Relaxed structures from a DFT study of MoCl3 adsorbed on Mo/Si-terminated tetragonal MoSi2(110)

They can include metastable forms and reference structures, such as a clean host or a free molecule. Learned potentials proposed many of the starting structures, and made any amorphous part.

A slab (Cl3Mo29Si56, net moment 1.6 μB), relaxed in rev-vdW-DF2 with the first 42 atoms held:
88
Lattice="12.0174 0 0 -6.0044 10.4182 0 0 0 25" pbc="T T F"
Si 10.746 0.245 6
Mo 8.155 0.744 6
Si 5.564 1.243 6
Si 3.021 1.733 6
Mo 0.43 2.232 6
Si 9.857 2.732 6
Si 7.314 3.222 6
Mo 4.723 3.721 6
Si 2.132 4.22 6
Si -0.411 4.71 6
Mo -3.002 5.209 6
Si 6.424 5.708 6
Si 3.881 6.198 6
Mo 1.29 6.697 6
Si -1.301 7.197 6
Si -3.844 7.686 6
Mo 5.583 8.186 6
Si 2.992 8.685 6
Si 0.449 9.175 6
Mo -2.142 9.674 6
Si -4.733 10.173 6
Mo 0 0 8.274
Si 9.426 0.499 8.274
Si 6.884 0.989 8.274
Mo 4.293 1.488 8.274
Si 1.702 1.988 8.274
Si -0.841 2.477 8.274
Mo 8.585 2.977 8.274
Si 5.994 3.476 8.274
Si 3.451 3.966 8.274
Mo 0.86 4.465 8.274
Si -1.731 4.964 8.274
Si 7.744 5.454 8.274
Mo 5.153 5.953 8.274
Si 2.562 6.452 8.274
Si 0.019 6.942 8.274
Mo -2.572 7.441 8.274
Si 6.854 7.941 8.274
Si 4.312 8.431 8.274
Mo 1.721 8.93 8.274
Si -0.871 9.429 8.274
Si -3.413 9.919 8.274
Mo 8.148 0.737 10.518
Mo 0.428 2.219 10.517
Mo 4.725 3.732 10.521
Mo -3 5.214 10.508
Mo 5.582 8.177 10.531
Mo -2.145 9.671 10.513
Si 10.751 0.26 10.57
Si 5.562 1.247 10.559
Si 3.018 1.732 10.563
Si 9.857 2.739 10.562
Si 7.31 3.225 10.556
Si 2.129 4.215 10.565
Si -0.415 4.703 10.563
Si 6.423 5.709 10.569
Si 3.869 6.196 10.623
Mo 1.3 6.712 10.567
Si -1.295 7.196 10.566
Si -3.839 7.685 10.553
Si 2.972 8.685 10.552
Si 0.442 9.177 10.581
Si -4.725 10.176 10.573
Mo 4.298 1.492 12.71
Mo 8.569 2.984 12.706
Mo 0.842 4.426 12.709
Mo -2.572 7.441 12.709
Si 4.301 8.544 12.676
Mo 12.004 0.003 12.768
Si 9.397 0.577 12.801
Si 6.885 0.995 12.808
Si 1.677 1.992 12.828
Si -0.824 2.471 12.825
Si 5.983 3.472 12.798
Si 3.455 3.911 12.813
Si -1.763 4.962 12.825
Si 7.765 5.445 12.803
Mo 5.166 5.951 12.812
Si -0.006 6.908 12.833
Si 6.909 7.938 12.783
Mo 1.733 8.976 12.809
Si -0.907 9.446 12.816
Si -3.393 9.925 12.826
Si 2.468 6.32 12.995
Mo 3.584 7.635 14.756
Cl 5.266 9.622 15.201
Cl 5.176 5.952 15.335
Cl 1.657 8.92 15.336

A slab (Cl3Mo29Si56), relaxed in rev-vdW-DF2 with the first 42 atoms held:
88
Lattice="12.0174 0 0 -6.0044 10.4182 0 0 0 25" pbc="T T F"
Si 10.746 0.245 6
Mo 8.155 0.744 6
Si 5.564 1.243 6
Si 3.021 1.733 6
Mo 0.43 2.232 6
Si 9.857 2.732 6
Si 7.314 3.222 6
Mo 4.723 3.721 6
Si 2.132 4.22 6
Si -0.411 4.71 6
Mo -3.002 5.209 6
Si 6.424 5.708 6
Si 3.881 6.198 6
Mo 1.29 6.697 6
Si -1.301 7.197 6
Si -3.844 7.686 6
Mo 5.583 8.186 6
Si 2.992 8.685 6
Si 0.449 9.175 6
Mo -2.142 9.674 6
Si -4.733 10.173 6
Mo 0 0 8.274
Si 9.426 0.499 8.274
Si 6.884 0.989 8.274
Mo 4.293 1.488 8.274
Si 1.702 1.988 8.274
Si -0.841 2.477 8.274
Mo 8.585 2.977 8.274
Si 5.994 3.476 8.274
Si 3.451 3.966 8.274
Mo 0.86 4.465 8.274
Si -1.731 4.964 8.274
Si 7.744 5.454 8.274
Mo 5.153 5.953 8.274
Si 2.562 6.452 8.274
Si 0.019 6.942 8.274
Mo -2.572 7.441 8.274
Si 6.854 7.941 8.274
Si 4.312 8.431 8.274
Mo 1.721 8.93 8.274
Si -0.871 9.429 8.274
Si -3.413 9.919 8.274
Si 10.828 0.23 10.43
Mo 8.103 0.752 10.464
Mo 0.428 2.218 10.544
Mo 4.727 3.716 10.524
Mo 9.016 5.193 10.535
Mo 1.297 6.72 10.536
Mo 5.587 8.2 10.542
Mo -2.147 9.673 10.539
Si 5.55 1.245 10.572
Si 3.019 1.737 10.581
Si 9.87 2.754 10.577
Si 7.306 3.223 10.585
Si 2.134 4.226 10.569
Si -0.405 4.722 10.575
Si 6.431 5.703 10.576
Si 3.886 6.188 10.578
Si -1.299 7.196 10.582
Si -3.843 7.679 10.58
Si 2.996 8.661 10.578
Si 0.438 9.175 10.589
Si -4.715 10.168 10.614
Si 9.512 0.485 12.313
Mo 4.288 1.483 12.729
Mo 0.873 4.495 12.719
Mo 5.168 5.936 12.724
Mo -2.579 7.428 12.729
Mo 11.931 0.02 12.834
Mo 8.611 2.899 12.816
Si 5.968 3.47 12.849
Si 3.476 3.955 12.831
Si 7.781 5.41 12.843
Si 2.553 6.442 12.846
Si 0.072 6.96 12.848
Mo 1.775 8.991 12.819
Si 6.884 0.986 12.854
Si 1.677 2.009 12.86
Si -0.781 2.559 12.893
Si -1.741 4.997 12.852
Si 6.84 7.934 12.853
Si 4.346 8.344 12.888
Si -0.901 9.425 12.854
Si -3.395 9.914 12.864
Mo 9.442 0.501 14.502
Cl 11.66 0.066 15.427
Cl 8.76 2.633 15.416
Cl 2.018 9.186 15.417

A slab (Cl3Mo29Si56), relaxed in rev-vdW-DF2 with the first 42 atoms held:
88
Lattice="12.0174 0 0 -6.0044 10.4182 0 0 0 25" pbc="T T F"
Si 10.746 0.245 6
Mo 8.155 0.744 6
Si 5.564 1.243 6
Si 3.021 1.733 6
Mo 0.43 2.232 6
Si 9.857 2.732 6
Si 7.314 3.222 6
Mo 4.723 3.721 6
Si 2.132 4.22 6
Si -0.411 4.71 6
Mo -3.002 5.209 6
Si 6.424 5.708 6
Si 3.881 6.198 6
Mo 1.29 6.697 6
Si -1.301 7.197 6
Si -3.844 7.686 6
Mo 5.583 8.186 6
Si 2.992 8.685 6
Si 0.449 9.175 6
Mo -2.142 9.674 6
Si -4.733 10.173 6
Mo 0 0 8.274
Si 9.426 0.499 8.274
Si 6.884 0.989 8.274
Mo 4.293 1.488 8.274
Si 1.702 1.988 8.274
Si -0.841 2.477 8.274
Mo 8.585 2.977 8.274
Si 5.994 3.476 8.274
Si 3.451 3.966 8.274
Mo 0.86 4.465 8.274
Si -1.731 4.964 8.274
Si 7.744 5.454 8.274
Mo 5.153 5.953 8.274
Si 2.562 6.452 8.274
Si 0.019 6.942 8.274
Mo -2.572 7.441 8.274
Si 6.854 7.941 8.274
Si 4.312 8.431 8.274
Mo 1.721 8.93 8.274
Si -0.871 9.429 8.274
Si -3.413 9.919 8.274
Mo 8.158 0.734 10.542
Mo 0.434 2.229 10.514
Mo 4.718 3.71 10.527
Mo 9.014 5.208 10.497
Mo 1.291 6.705 10.518
Mo 5.578 8.19 10.512
Mo -2.14 9.681 10.549
Si 10.744 0.243 10.57
Si 5.562 1.232 10.586
Si 3.027 1.732 10.579
Si 9.868 2.737 10.555
Si 7.314 3.236 10.555
Si 2.134 4.222 10.561
Si -0.414 4.708 10.558
Si 6.423 5.714 10.562
Si 3.874 6.2 10.559
Si -1.304 7.194 10.559
Si -3.852 7.679 10.556
Si 2.985 8.689 10.577
Si 0.43 9.177 10.629
Si -4.732 10.173 10.56
Mo 8.61 3.021 12.694
Mo 0.867 4.472 12.707
Mo 5.133 5.96 12.707
Mo -2.598 7.399 12.702
Mo -5.997 10.417 12.713
Si 9.458 0.549 12.844
Si 6.947 1.16 12.767
Mo 4.312 1.498 12.822
Si 1.685 2.009 12.804
Si -0.81 2.477 12.821
Si 5.984 3.557 12.826
Si 3.459 3.958 12.822
Si -1.743 4.976 12.807
Si 7.753 5.447 12.81
Si 2.544 6.462 12.802
Si 0.006 6.883 12.794
Si 6.813 7.93 12.818
Si 4.313 8.42 12.807
Mo 1.699 8.918 12.813
Si -3.446 9.854 12.8
Si -0.977 9.279 13.038
Mo 6.188 0.239 14.768
Cl 4.051 1.209 15.287
Cl 1.511 8.725 15.292
Cl 6.973 1.198 16.731

A slab (Cl3Mo29Si56, net moment 1.6 μB), relaxed in rev-vdW-DF2 with the first 42 atoms held:
88
Lattice="12.0174 0 0 -6.0044 10.4182 0 0 0 25" pbc="T T F"
Si 10.746 0.245 6
Mo 8.155 0.744 6
Si 5.564 1.243 6
Si 3.021 1.733 6
Mo 0.43 2.232 6
Si 9.857 2.732 6
Si 7.314 3.222 6
Mo 4.723 3.721 6
Si 2.132 4.22 6
Si -0.411 4.71 6
Mo -3.002 5.209 6
Si 6.424 5.708 6
Si 3.881 6.198 6
Mo 1.29 6.697 6
Si -1.301 7.197 6
Si -3.844 7.686 6
Mo 5.583 8.186 6
Si 2.992 8.685 6
Si 0.449 9.175 6
Mo -2.142 9.674 6
Si -4.733 10.173 6
Mo 0 0 8.274
Si 9.426 0.499 8.274
Si 6.884 0.989 8.274
Mo 4.293 1.488 8.274
Si 1.702 1.988 8.274
Si -0.841 2.477 8.274
Mo 8.585 2.977 8.274
Si 5.994 3.476 8.274
Si 3.451 3.966 8.274
Mo 0.86 4.465 8.274
Si -1.731 4.964 8.274
Si 7.744 5.454 8.274
Mo 5.153 5.953 8.274
Si 2.562 6.452 8.274
Si 0.019 6.942 8.274
Mo -2.572 7.441 8.274
Si 6.854 7.941 8.274
Si 4.312 8.431 8.274
Mo 1.721 8.93 8.274
Si -0.871 9.429 8.274
Si -3.413 9.919 8.274
Mo 8.153 0.743 10.51
Mo 0.432 2.235 10.511
Mo 4.73 3.73 10.519
Mo -3.003 5.208 10.518
Si 3.901 6.195 10.545
Mo 5.585 8.175 10.518
Mo -2.143 9.672 10.515
Si 10.743 0.247 10.555
Si 5.567 1.243 10.559
Si 3.019 1.73 10.562
Si 9.861 2.734 10.559
Si 7.31 3.222 10.567
Si 2.127 4.211 10.575
Si -0.414 4.709 10.594
Si 6.442 5.705 10.579
Mo 1.278 6.7 10.563
Si -1.303 7.195 10.58
Si -3.85 7.688 10.568
Si 2.992 8.694 10.576
Si 0.447 9.178 10.591
Si -4.73 10.17 10.56
Mo 0.002 0.014 12.698
Mo 4.296 1.489 12.705
Mo 8.583 2.961 12.706
Si 2.612 6.446 12.715
Mo -2.586 7.443 12.72
Si 9.406 0.529 12.8
Si 6.904 1.007 12.796
Si 1.68 1.968 12.803
Si -0.819 2.452 12.797
Si 5.967 3.479 12.842
Si 3.488 3.917 12.793
Mo 0.867 4.446 12.812
Si -1.795 4.958 12.833
Si 7.76 5.447 12.845
Mo 5.117 5.962 12.764
Si 6.822 7.954 12.849
Si 4.367 8.468 12.797
Mo 1.734 8.947 12.81
Si -0.919 9.45 12.821
Si -3.397 9.914 12.831
Si -0.07 6.958 12.95
Mo 1.521 6.652 14.839
Cl 4.036 6.156 15.233
Cl 0.807 4.437 15.349
Cl 1.674 8.975 15.346

A slab (Cl3Mo29Si56), relaxed in rev-vdW-DF2 with the first 42 atoms held:
88
Lattice="12.0174 0 0 -6.0044 10.4182 0 0 0 25" pbc="T T F"
Si 10.746 0.245 6
Mo 8.155 0.744 6
Si 5.564 1.243 6
Si 3.021 1.733 6
Mo 0.43 2.232 6
Si 9.857 2.732 6
Si 7.314 3.222 6
Mo 4.723 3.721 6
Si 2.132 4.22 6
Si -0.411 4.71 6
Mo -3.002 5.209 6
Si 6.424 5.708 6
Si 3.881 6.198 6
Mo 1.29 6.697 6
Si -1.301 7.197 6
Si -3.844 7.686 6
Mo 5.583 8.186 6
Si 2.992 8.685 6
Si 0.449 9.175 6
Mo -2.142 9.674 6
Si -4.733 10.173 6
Mo 0 0 8.274
Si 9.426 0.499 8.274
Si 6.884 0.989 8.274
Mo 4.293 1.488 8.274
Si 1.702 1.988 8.274
Si -0.841 2.477 8.274
Mo 8.585 2.977 8.274
Si 5.994 3.476 8.274
Si 3.451 3.966 8.274
Mo 0.86 4.465 8.274
Si -1.731 4.964 8.274
Si 7.744 5.454 8.274
Mo 5.153 5.953 8.274
Si 2.562 6.452 8.274
Si 0.019 6.942 8.274
Mo -2.572 7.441 8.274
Si 6.854 7.941 8.274
Si 4.312 8.431 8.274
Mo 1.721 8.93 8.274
Si -0.871 9.429 8.274
Si -3.413 9.919 8.274
Mo 8.154 0.735 10.518
Mo 0.434 2.242 10.519
Mo 4.729 3.719 10.508
Mo -3.003 5.211 10.509
Si 3.895 6.196 10.54
Mo 5.585 8.187 10.507
Mo -2.147 9.675 10.512
Si 10.738 0.247 10.565
Si 5.568 1.239 10.563
Si 3.017 1.737 10.57
Si 9.862 2.732 10.561
Si 7.313 3.219 10.565
Si 2.137 4.221 10.585
Si -0.406 4.721 10.595
Si 6.44 5.704 10.558
Mo 1.29 6.698 10.563
Si -1.299 7.197 10.582
Si -3.856 7.692 10.554
Si 2.996 8.681 10.586
Si 0.45 9.164 10.593
Si -4.734 10.178 10.564
Mo -0.002 0.02 12.707
Mo 4.296 1.486 12.71
Mo 8.588 2.963 12.706
Mo 5.17 5.947 12.69
Mo -2.609 7.452 12.704
Si 9.389 0.515 12.829
Si 6.918 0.996 12.802
Si 1.666 1.99 12.829
Si -0.812 2.455 12.806
Si 5.98 3.475 12.822
Si 3.516 3.941 12.824
Mo 0.852 4.485 12.825
Si -1.807 4.97 12.808
Si 7.764 5.447 12.832
Si 2.682 6.43 12.785
Si 6.819 7.954 12.838
Si 4.381 8.436 12.829
Mo 1.705 8.916 12.825
Si -0.941 9.449 12.804
Si -3.41 9.925 12.824
Si -0.126 6.972 13
Mo 1.544 6.654 14.828
Cl 0.494 4.552 15.294
Cl 1.336 8.995 15.294
Cl 2.783 6.423 16.775
